Relaxed structures from a DFT study of H at the asymmetric 61.9° grain boundary (1 -5 5)/(-7 -1 1) (Σ17) in fluorite CoSi2

They can include metastable forms and reference structures, such as a clean host or a free molecule. Learned potentials proposed many of the starting structures, and made any amorphous part.

A form of the boundary (Co78H8Si156), relaxed in r2SCAN:
242
Lattice="7.5173 0 0.0045 1.8793 13.4211 0.0003 -3.751 5.985 29.5061" pbc="T T T"
Si 3.763 1.332 0.225
Si 7.516 1.332 0.225
Co 5.638 2.681 0.438
Co 1.882 2.677 0.456
Si 3.756 4.005 0.711
Si 7.52 4.001 0.71
Si 3.761 6.565 1
Si 7.519 6.557 1.005
Co 1.873 7.877 1.024
Co 5.647 7.878 1.025
Si 3.761 9.195 1.208
Si 7.519 9.216 1.222
Si 3.76 11.78 1.618
Si 7.519 11.824 1.57
Co 1.891 13.098 1.856
Co 5.627 13.098 1.855
Si 1.88 1.012 2.03
Si 5.637 1.006 2.013
Si 1.882 3.705 2.493
Si 5.64 3.701 2.481
Si 1.878 6.477 2.846
Si 5.642 6.478 2.845
Co 3.761 5.113 2.873
Co 7.518 5.096 2.873
Si 1.903 9.063 2.903
Si 5.622 9.066 2.907
Co 7.526 10.339 3.29
Co 3.759 10.227 3.363
Si 1.903 11.584 3.537
Si 5.623 11.58 3.535
Si 1.887 14.078 3.923
Si 5.637 14.078 3.92
Co 5.641 1.945 4.077
Co 1.882 1.955 4.105
Si 0 3.223 4.19
Si 3.763 3.227 4.192
H 0.969 9.1 4.333
H 6.541 9.085 4.344
Si 3.758 6.609 4.591
Si 7.523 6.589 4.596
Co 1.866 7.894 4.859
Co 5.657 7.886 4.859
Si 3.757 11.296 5.343
Si 7.525 11.308 5.339
Si 5.643 3.457 5.823
Co -0.003 4.763 5.799
Co 3.767 4.761 5.801
Co 1.891 12.524 5.849
Co 5.631 12.527 5.821
Si 3.761 13.936 5.824
Si 7.521 13.899 5.779
Si 1.883 3.467 5.853
Si 3.755 8.867 6.036
Si 5.63 6.019 6.232
Si 7.523 8.76 6.243
Si 1.891 6.023 6.253
Si 1.883 10.459 6.891
Si 5.645 10.469 6.867
Co 1.908 8.266 7.425
Co 5.604 8.307 7.391
Si 1.872 13.994 7.619
Si 5.656 14.006 7.601
Si 5.645 2.302 7.798
Si 1.886 2.365 7.894
Si 0.018 4.411 8.019
Si 3.762 4.408 8.026
H 4.059 12.038 8.217
H 7.208 12.054 8.213
Co 1.904 11.962 8.494
Co 5.64 11.973 8.468
Si 5.636 6.315 8.611
Si 1.895 6.207 8.651
Si 0.004 8.029 8.849
Si 3.761 8.032 8.879
Co -0.02 2.31 9.084
Co 3.791 2.3 9.09
Si 1.893 9.803 9.314
Si 5.641 9.793 9.325
Co 5.643 4.08 9.513
Co -0.023 5.881 9.818
Co 3.797 5.875 9.842
Si 3.746 11.665 9.828
Si 7.556 11.663 9.813
Si 1.885 13.553 10.144
Si 5.648 13.558 10.165
Si 7.527 15.297 10.502
Si 3.764 15.381 10.48
Co 0.011 9.531 10.577
Co 3.765 9.539 10.6
Si 0.084 3.799 10.869
Si 3.69 3.794 10.877
Si 1.885 5.639 11.206
Si 5.648 5.711 11.27
Co 7.524 13.246 11.421
Co 3.767 13.286 11.403
Si 0.009 7.462 11.573
Si 3.77 7.462 11.581
Si 1.885 9.31 11.938
Si 5.648 9.311 11.938
Co 5.648 3.545 12.062
Co 1.886 3.519 12.159
Si 0.016 11.114 12.328
Si 3.768 11.139 12.333
Si 1.892 12.992 12.718
Si 5.641 12.994 12.721
Co 1.888 7.201 12.863
Co 5.649 7.231 12.904
Si 3.77 14.842 13.103
Si 7.53 14.854 13.081
Si -0.011 3.256 13.44
Si 3.786 3.257 13.442
Co 1.894 10.881 13.623
Co 5.647 10.884 13.619
Si 1.894 5.102 13.82
Si 5.651 5.104 13.807
Si 0.015 6.946 14.192
Si 3.764 6.946 14.195
Co 1.878 14.582 14.387
Co 5.663 14.582 14.392
Si 1.894 8.776 14.556
Si 5.652 8.794 14.581
Si 0.011 10.61 14.924
Si 3.769 10.628 14.948
Co 0 4.823 15.112
Co 3.786 4.822 15.117
Si 1.9 12.459 15.31
Si 5.648 12.458 15.312
Si 0.013 14.301 15.697
Si 3.769 14.302 15.685
Co 0.017 8.52 15.885
Co 3.769 8.523 15.881
Si 1.878 16.148 16.062
Si 5.674 16.149 16.065
Si -1.867 4.551 16.423
Si 1.893 4.562 16.401
Co 0.014 12.173 16.6
Co 3.776 12.203 16.641
Si 0.023 6.41 16.783
Si 3.771 6.412 16.787
Si 1.896 8.265 17.171
Si 5.648 8.29 17.177
Co 3.777 15.885 17.345
Co 0.015 15.859 17.442
Si 0.016 10.093 17.566
Si 3.778 10.094 17.566
Si 1.893 11.942 17.924
Si 5.655 11.942 17.931
Co 1.896 6.118 18.102
Co -1.86 6.158 18.083
Si 0.015 13.694 18.234
Si 3.778 13.765 18.298
Si 1.974 15.61 18.627
Si 5.579 15.605 18.635
Co 1.899 9.865 18.904
Co 5.653 9.873 18.927
Si 1.899 4.023 19.024
Si -1.864 4.108 19.002
Si 0.016 5.846 19.34
Si 3.778 5.852 19.361
Si -1.892 7.741 19.691
Si 1.917 7.739 19.676
Co 1.866 13.529 19.662
Co 5.686 13.524 19.686
Co 0.021 15.325 19.991
Si 0.023 9.611 20.179
Si 3.77 9.601 20.19
Co 1.873 17.104 20.415
Co 5.683 17.094 20.421
Si 1.902 11.373 20.625
Si 5.659 11.375 20.655
Si 0.027 13.089 20.893
Si 3.769 13.197 20.853
Co 0.023 7.431 21.036
Co 3.76 7.442 21.01
H -1.545 7.35 21.291
H 1.605 7.366 21.287
Si 1.901 14.997 21.478
Si 5.646 14.993 21.485
Si 3.778 17.039 21.61
Si 0.019 17.103 21.706
Si 0.008 5.398 21.903
Si 3.791 5.41 21.885
Co 0.059 11.097 22.113
Co 3.755 11.138 22.08
Si 0.018 8.935 22.637
Si 3.78 8.946 22.613
Si -1.859 10.645 23.262
Si 0.033 13.386 23.272
Si 3.773 13.381 23.251
Si 1.909 10.537 23.468
Si -1.857 5.506 23.725
Si 1.903 5.469 23.68
Co 0.032 6.877 23.683
Co 3.773 6.88 23.655
Co 1.896 14.643 23.704
Co 5.667 14.641 23.705
Si 0.021 15.947 23.682
Si 3.781 15.937 23.652
Si -1.861 8.096 24.165
Si 1.906 8.109 24.161
Co 0.007 11.519 24.646
Co 3.798 11.51 24.645
Si -1.86 12.815 24.908
Si 1.905 12.795 24.913
H -0.878 10.319 25.16
H 4.694 10.304 25.171
Si 1.9 16.177 25.312
Si 5.663 16.181 25.314
Co 3.781 17.449 25.399
Co 0.023 17.459 25.427
Si 0.026 5.326 25.584
Si 3.776 5.326 25.581
Si 0.04 7.824 25.969
Si 3.76 7.82 25.968
Co 1.904 9.177 26.141
Co -1.863 9.065 26.214
Si 0.042 10.339 26.598
Si 3.76 10.341 26.601
Co -1.855 14.308 26.631
Co 1.902 14.291 26.631
Si 0.021 12.926 26.66
Si 3.786 12.927 26.658
Si 0.023 15.703 27.024
Si 3.781 15.699 27.011
Si 0.026 18.398 27.491
Si 3.784 18.392 27.474
Co 0.037 6.306 27.649
Co 3.772 6.306 27.648
Si -1.855 7.58 27.934
Si 1.904 7.624 27.886
Si -1.855 10.188 28.282
Si 1.903 10.209 28.296
Co 0.016 11.526 28.48
Co 3.79 11.527 28.48
Si -1.855 12.848 28.499
Si 1.902 12.839 28.504
Si -1.856 15.403 28.794
Si 1.907 15.4 28.793
Co 3.781 16.727 29.048
Co 0.025 16.723 29.066
Si -1.853 18.073 29.279
Si 1.9 18.072 29.279

A form of the boundary (Co78H8Si156), relaxed in r2SCAN:
242
Lattice="7.5173 0 0.0003 1.8793 13.4211 0.0123 -3.8914 5.9069 29.5161" pbc="T T T"
Si 3.748 1.336 0.227
Si 7.506 1.336 0.227
Co 5.623 2.682 0.449
Co 1.865 2.679 0.457
Si 3.738 4.003 0.71
Si 7.497 4.003 0.709
Si 3.757 6.559 1.008
Si 7.516 6.558 1.006
Co 1.889 7.873 1.029
Co 5.65 7.872 1.025
Si 3.798 9.2 1.208
Si 7.556 9.205 1.205
Si 3.77 11.807 1.585
Si 7.528 11.808 1.583
Co 1.889 13.101 1.851
Co 5.643 13.101 1.855
Si 1.877 1.008 2.028
Si 5.636 1.005 2.015
Si 1.843 3.698 2.497
Si 5.601 3.697 2.489
Si 5.593 6.473 2.849
Co 3.716 5.099 2.877
Co 7.476 5.096 2.876
Si 1.833 6.473 2.853
Si 1.961 9.055 2.918
Si 5.726 9.054 2.913
Co 3.812 10.283 3.302
Co 7.567 10.29 3.304
Si 1.92 11.578 3.525
Si 5.672 11.578 3.531
Si 1.851 14.068 3.923
Si 5.603 14.066 3.93
Co 1.844 1.94 4.108
Co 5.6 1.933 4.083
Si -0.043 3.214 4.194
Si 3.719 3.216 4.194
H 0.882 9.108 4.26
H 4.648 9.099 4.255
Si 3.655 6.595 4.601
Si 7.421 6.594 4.599
Co 1.752 7.873 4.882
Co 5.51 7.869 4.873
Si 3.711 11.263 5.337
Si 7.466 11.267 5.339
Si 5.584 3.444 5.826
Co -0.067 4.751 5.803
Co 3.704 4.751 5.803
Co 1.841 12.497 5.815
Si 3.715 13.905 5.817
Si 7.475 13.874 5.777
Si 1.825 3.453 5.854
Co 5.586 12.5 5.85
Si 5.57 6.001 6.239
Si 3.641 8.769 6.182
Si 7.411 8.771 6.185
Si 1.811 6.002 6.265
Si 1.799 10.426 6.866
Si 5.555 10.444 6.888
Co 1.777 8.246 7.447
Co 5.535 8.273 7.406
Si 1.818 13.98 7.596
Si 5.601 13.969 7.622
Si 5.575 2.278 7.795
Si 1.817 2.341 7.891
Si -0.06 4.387 8.026
Si 3.685 4.389 8.025
H 3.409 12.013 8.213
H 7.778 12.024 8.208
Co 1.828 11.946 8.461
Co 5.567 11.937 8.5
Si 5.562 6.288 8.621
Si 1.802 6.181 8.66
Si -0.089 8.005 8.869
Si 3.67 8.006 8.872
Co -0.091 2.277 9.085
Co 3.718 2.285 9.087
Si 1.803 9.771 9.335
Si 5.559 9.779 9.318
Co 5.569 4.052 9.515
Co -0.106 5.85 9.839
Co 3.715 5.851 9.838
Si 3.715 11.639 9.825
Si 7.43 11.638 9.811
Si 5.574 13.53 10.145
Si 1.813 13.53 10.161
Si 7.451 15.272 10.5
Si 3.691 15.356 10.478
Co -0.073 9.511 10.593
Co 3.678 9.512 10.598
Si 0.008 3.769 10.875
Si 3.613 3.77 10.877
Si 1.806 5.613 11.214
Si 5.565 5.685 11.274
Co 7.452 13.222 11.418
Co 3.694 13.26 11.401
Si -0.074 7.438 11.581
Si 3.691 7.437 11.581
Si 1.804 9.285 11.945
Si 5.562 9.288 11.94
Co 5.569 3.518 12.063
Co 1.81 3.492 12.16
Si -0.068 11.093 12.336
Si 3.695 11.113 12.332
Si 1.817 12.968 12.721
Si 5.566 12.968 12.719
Co 1.809 7.177 12.867
Co 5.567 7.206 12.908
Si 3.696 14.815 13.103
Si 7.451 14.828 13.081
Si -0.089 3.231 13.444
Si 3.707 3.231 13.445
Co 1.818 10.859 13.622
Co 5.566 10.859 13.628
Si 1.815 5.077 13.825
Si 5.571 5.078 13.809
Si -0.064 6.922 14.196
Si 3.683 6.921 14.198
Co 1.801 14.557 14.39
Co 5.587 14.556 14.394
Si 1.818 8.753 14.56
Si 5.571 8.768 14.583
Si -0.064 10.587 14.927
Si 3.688 10.602 14.95
Co -0.08 4.799 15.116
Co 3.706 4.797 15.121
Si 1.824 12.434 15.313
Si 5.571 12.433 15.314
Si -0.064 14.277 15.702
Si 3.691 14.278 15.685
Co -0.06 8.496 15.883
Co 3.689 8.496 15.889
Si 1.799 16.124 16.065
Si 5.595 16.124 16.066
Si -1.945 4.527 16.43
Si 1.811 4.54 16.407
Co -0.06 12.149 16.603
Co 3.698 12.178 16.643
Si -0.06 6.387 16.792
Si 3.689 6.387 16.789
Si 1.812 8.241 17.178
Si 5.574 8.262 17.175
Co -0.062 15.837 17.447
Co 3.697 15.863 17.35
Si -0.055 10.067 17.57
Si 3.703 10.07 17.566
Si 1.816 11.918 17.93
Si 5.58 11.917 17.93
Co -1.945 6.133 18.093
Co 1.812 6.095 18.11
Si -0.058 13.67 18.237
Si 3.701 13.742 18.297
Si 1.894 15.585 18.633
Si 5.499 15.586 18.635
Co 1.828 9.843 18.913
Co 5.58 9.844 18.918
Si 1.815 3.999 19.032
Si -1.944 4.083 19.01
Si 3.694 5.825 19.349
Si -0.068 5.825 19.366
Si -1.924 7.717 19.699
Si 1.792 7.716 19.685
Co 1.792 13.504 19.673
Co 5.613 13.504 19.671
Co -0.062 15.302 19.995
Si -0.053 9.576 20.193
Si 3.704 9.584 20.176
Co 1.788 17.07 20.423
Co 5.598 17.078 20.426
Si 1.836 11.349 20.639
Si 5.596 11.35 20.641
Si -0.055 13.067 20.889
Si 3.705 13.173 20.85
Co -0.061 7.418 21.011
Co 3.679 7.409 21.05
H -2.271 7.331 21.303
H 2.097 7.342 21.297
Si 1.822 14.966 21.485
Si 5.566 14.968 21.484
Si 3.689 17.014 21.62
Si -0.068 17.077 21.715
Si -0.094 5.386 21.889
Si 3.689 5.375 21.915
Co -0.028 11.082 22.104
Co 3.729 11.108 22.063
Si -0.048 8.91 22.623
Si 3.707 8.929 22.645
Si 3.696 13.353 23.246
Si -1.904 10.584 23.326
Si 1.866 10.586 23.329
Si -0.064 13.353 23.271
Si -1.968 5.481 23.734
Si 1.791 5.45 23.693
Co -0.08 6.855 23.66
Co 3.665 6.858 23.695
Co 1.802 14.603 23.708
Co 5.573 14.604 23.708
Si -0.077 15.91 23.685
Si 3.681 15.902 23.656
Si -1.96 8.088 24.171
Si 1.796 8.092 24.173
Co -0.004 11.486 24.637
Co 3.755 11.482 24.629
Si -1.914 12.761 24.911
Si 1.851 12.76 24.91
H 4.624 10.247 25.25
H 0.858 10.256 25.256
Si 1.788 16.139 25.317
Si 5.55 16.141 25.316
Co -0.093 17.422 25.428
Co 3.663 17.414 25.403
Si -0.096 5.288 25.581
Si 3.656 5.287 25.588
Si -0.166 7.777 25.98
Si 3.587 7.777 25.986
Co -2.061 9.065 26.207
Co 1.695 9.072 26.208
Si -0.219 10.301 26.598
Si 3.545 10.299 26.593
Co -1.969 14.259 26.634
Co 1.79 14.256 26.633
Si -0.086 12.882 26.661
Si 3.674 12.882 26.658
Si -0.095 15.658 27.022
Si 3.663 15.657 27.014
Si -0.13 18.35 27.495
Si 3.629 18.347 27.483
Co -0.137 6.254 27.656
Co 3.618 6.254 27.66
Si -2.022 7.547 27.928
Si 1.736 7.548 27.925
Si -2.049 10.15 28.306
Si 1.709 10.154 28.303
Co -0.143 11.483 28.485
Co 3.618 11.482 28.481
Si -2.01 12.797 28.504
Si 1.75 12.796 28.502
Si -1.99 15.352 28.801
Si 1.769 15.351 28.8
Co -0.117 16.673 29.062
Co 3.642 16.675 29.054
Si -2 18.019 29.283
Si 1.759 18.019 29.284

A form of the boundary (Co78H8Si156), relaxed in r2SCAN:
242
Lattice="7.5173 0 0.0017 1.8793 13.4211 0.0008 -3.7498 5.9836 29.5077" pbc="T T T"
Si 3.763 1.331 0.225
Si 7.516 1.333 0.225
Co 5.638 2.681 0.438
Co 1.882 2.677 0.456
Si 3.756 4.005 0.711
Si 7.52 4.001 0.709
Si 3.761 6.566 1.001
Si 7.52 6.556 1.004
Co 1.873 7.879 1.027
Co 5.649 7.877 1.022
Si 3.761 9.195 1.208
Si 7.518 9.216 1.222
Si 3.76 11.78 1.618
Si 7.519 11.825 1.569
Co 1.891 13.099 1.856
Co 5.627 13.098 1.859
Si 1.879 1.012 2.03
Si 5.638 1.006 2.013
Si 1.882 3.705 2.493
Si 5.639 3.701 2.48
Si 1.876 6.477 2.847
Si 5.643 6.478 2.843
Co 3.761 5.114 2.873
Co 7.518 5.094 2.873
Si 1.904 9.066 2.907
Si 5.622 9.064 2.902
Co 7.521 10.34 3.29
Co 3.765 10.227 3.364
Si 1.903 11.583 3.535
Si 5.622 11.582 3.541
Si 1.887 14.079 3.92
Si 5.637 14.077 3.927
Co 5.638 1.945 4.077
Co 1.885 1.955 4.105
Si 0 3.221 4.196
Si 3.763 3.229 4.191
H 0.974 9.098 4.341
H 6.546 9.087 4.337
Si 3.757 6.61 4.59
Si 7.522 6.588 4.596
Co 1.864 7.891 4.863
Co 5.656 7.888 4.855
Si 3.763 11.296 5.343
Si 7.519 11.308 5.339
Si 5.641 3.458 5.823
Co -0.005 4.762 5.804
Co 3.767 4.762 5.8
Co 1.891 12.526 5.82
Si 3.763 13.935 5.824
Si 7.52 13.899 5.779
Si 1.883 3.467 5.852
Co 5.632 12.526 5.855
Si 3.753 8.868 6.034
Si 5.629 6.021 6.23
Si 7.522 8.761 6.242
Si 1.89 6.021 6.255
Si 1.877 10.455 6.871
Si 5.638 10.473 6.892
Co 1.908 8.274 7.43
Co 5.603 8.299 7.385
Si 1.874 14.006 7.599
Si 5.657 13.995 7.626
Si 5.64 2.302 7.798
Si 1.884 2.366 7.894
Si 0.016 4.408 8.025
Si 3.761 4.412 8.025
H 3.467 12.038 8.215
H 7.835 12.054 8.211
Co 1.886 11.972 8.465
Co 5.626 11.963 8.503
Si 5.635 6.315 8.612
Si 1.893 6.208 8.651
Si 0.001 8.029 8.853
Si 3.76 8.032 8.88
Co -0.024 2.301 9.087
Co 3.787 2.311 9.091
Si 1.886 9.795 9.331
Si 5.633 9.802 9.313
Co 5.642 4.081 9.512
Co -0.025 5.88 9.822
Co 3.796 5.876 9.843
Si 3.778 11.665 9.827
Si 7.494 11.663 9.813
Si 5.643 13.555 10.148
Si 1.881 13.556 10.164
Si 7.521 15.297 10.503
Si 3.76 15.382 10.48
Co 0.004 9.531 10.58
Co 3.756 9.539 10.601
Si 0.08 3.798 10.872
Si 3.685 3.796 10.878
Si 1.881 5.64 11.21
Si 5.646 5.711 11.271
Co 7.52 13.246 11.42
Co 3.763 13.286 11.403
Si 0.003 7.463 11.578
Si 3.767 7.463 11.58
Si 1.878 9.31 11.943
Si 5.643 9.312 11.938
Co 5.644 3.546 12.062
Co 1.881 3.52 12.159
Si 0.005 11.114 12.332
Si 3.767 11.14 12.333
Si 1.887 12.994 12.723
Si 5.636 12.994 12.72
Co 1.884 7.203 12.866
Co 5.645 7.231 12.905
Si 3.767 14.843 13.103
Si 7.523 14.854 13.081
Si -0.016 3.256 13.444
Si 3.78 3.257 13.442
Co 1.889 10.884 13.62
Co 5.641 10.883 13.626
Si 1.89 5.103 13.824
Si 5.645 5.104 13.807
Si 0.011 6.947 14.196
Si 3.759 6.947 14.195
Co 1.873 14.583 14.39
Co 5.658 14.582 14.394
Si 1.893 8.778 14.56
Si 5.644 8.793 14.581
Si 0.009 10.612 14.927
Si 3.761 10.627 14.949
Co -0.005 4.824 15.115
Co 3.78 4.823 15.119
Si 1.895 12.459 15.313
Si 5.642 12.459 15.313
Si 0.009 14.302 15.701
Si 3.763 14.302 15.685
Co 0.013 8.522 15.883
Co 3.764 8.522 15.888
Si 1.873 16.148 16.066
Si 5.669 16.149 16.065
Si -1.87 4.551 16.428
Si 1.886 4.563 16.405
Co 0.009 12.175 16.603
Co 3.769 12.203 16.642
Si 0.018 6.412 16.789
Si 3.767 6.412 16.786
Si 1.886 8.266 17.175
Si 5.649 8.291 17.177
Co 3.773 15.886 17.349
Co 0.01 15.86 17.447
Si 0.011 10.093 17.571
Si 3.775 10.096 17.566
Si 1.886 11.943 17.928
Si 5.65 11.943 17.931
Co 1.891 6.119 18.106
Co -1.867 6.159 18.088
Si 0.007 13.695 18.238
Si 3.772 13.766 18.298
Si 1.968 15.609 18.63
Si 5.574 15.607 18.636
Co 1.897 9.866 18.907
Co 5.649 9.875 18.928
Si 1.893 4.023 19.028
Si -1.868 4.108 19.006
Si 3.773 5.85 19.344
Si 0.01 5.85 19.36
Si -1.84 7.743 19.695
Si 1.875 7.74 19.681
Co 1.857 13.529 19.665
Co 5.678 13.526 19.686
Co 0.012 15.325 19.996
Si 0.02 9.603 20.195
Si 3.768 9.61 20.178
Co 1.867 17.095 20.417
Co 5.677 17.104 20.421
Si 1.893 11.374 20.629
Si 5.652 11.377 20.656
Si 0.019 13.09 20.897
Si 3.761 13.197 20.857
Co 0.027 7.443 21.005
Co 3.767 7.433 21.044
H -2.182 7.351 21.297
H 2.187 7.368 21.293
Si 1.892 14.994 21.483
Si 5.637 14.998 21.484
Si 3.77 17.04 21.614
Si 0.014 17.104 21.711
Si -0.003 5.411 21.883
Si 3.779 5.4 21.909
Co 0.05 11.106 22.123
Co 3.745 11.132 22.079
Si 0.016 8.933 22.616
Si 3.776 8.951 22.637
Si -1.869 10.644 23.266
Si 0.024 13.385 23.278
Si 3.764 13.384 23.253
Si 1.901 10.537 23.474
Si -1.866 5.507 23.729
Si 1.891 5.47 23.684
Co 0.021 6.879 23.653
Co 3.762 6.88 23.689
Co 1.886 14.643 23.708
Co 5.658 14.643 23.704
Si 0.013 15.948 23.686
Si 3.771 15.938 23.656
Si -1.866 8.098 24.169
Si 1.891 8.109 24.166
Co 3.79 11.514 24.645
Co -0.002 11.518 24.654
Si -1.868 12.818 24.912
Si 1.896 12.796 24.918
H -0.893 10.318 25.172
H 4.68 10.308 25.167
Si 1.891 16.176 25.317
Si 5.654 16.184 25.313
Co 0.016 17.46 25.431
Co 3.769 17.451 25.403
Si 0.016 5.329 25.581
Si 3.767 5.326 25.588
Si 0.031 7.823 25.967
Si 3.75 7.823 25.973
Co 1.889 9.179 26.145
Co -1.867 9.065 26.219
Si 0.031 10.341 26.606
Si 3.75 10.34 26.601
Co -1.864 14.311 26.635
Co 1.892 14.291 26.635
Si 0.011 12.927 26.665
Si 3.777 12.928 26.661
Si 0.014 15.704 27.028
Si 3.771 15.7 27.015
Si 0.016 18.399 27.495
Si 3.774 18.393 27.478
Co 0.027 6.307 27.649
Co 3.762 6.307 27.653
Si -1.865 7.581 27.939
Si 1.893 7.626 27.89
Si -1.865 10.189 28.286
Si 1.892 10.21 28.3
Co 0.005 11.529 28.486
Co 3.781 11.527 28.481
Si -1.867 12.85 28.504
Si 1.892 12.84 28.507
Si -1.866 15.405 28.799
Si 1.897 15.4 28.797
Co 0.016 16.724 29.07
Co 3.772 16.728 29.052
Si -1.863 18.073 29.283
Si 1.89 18.074 29.284
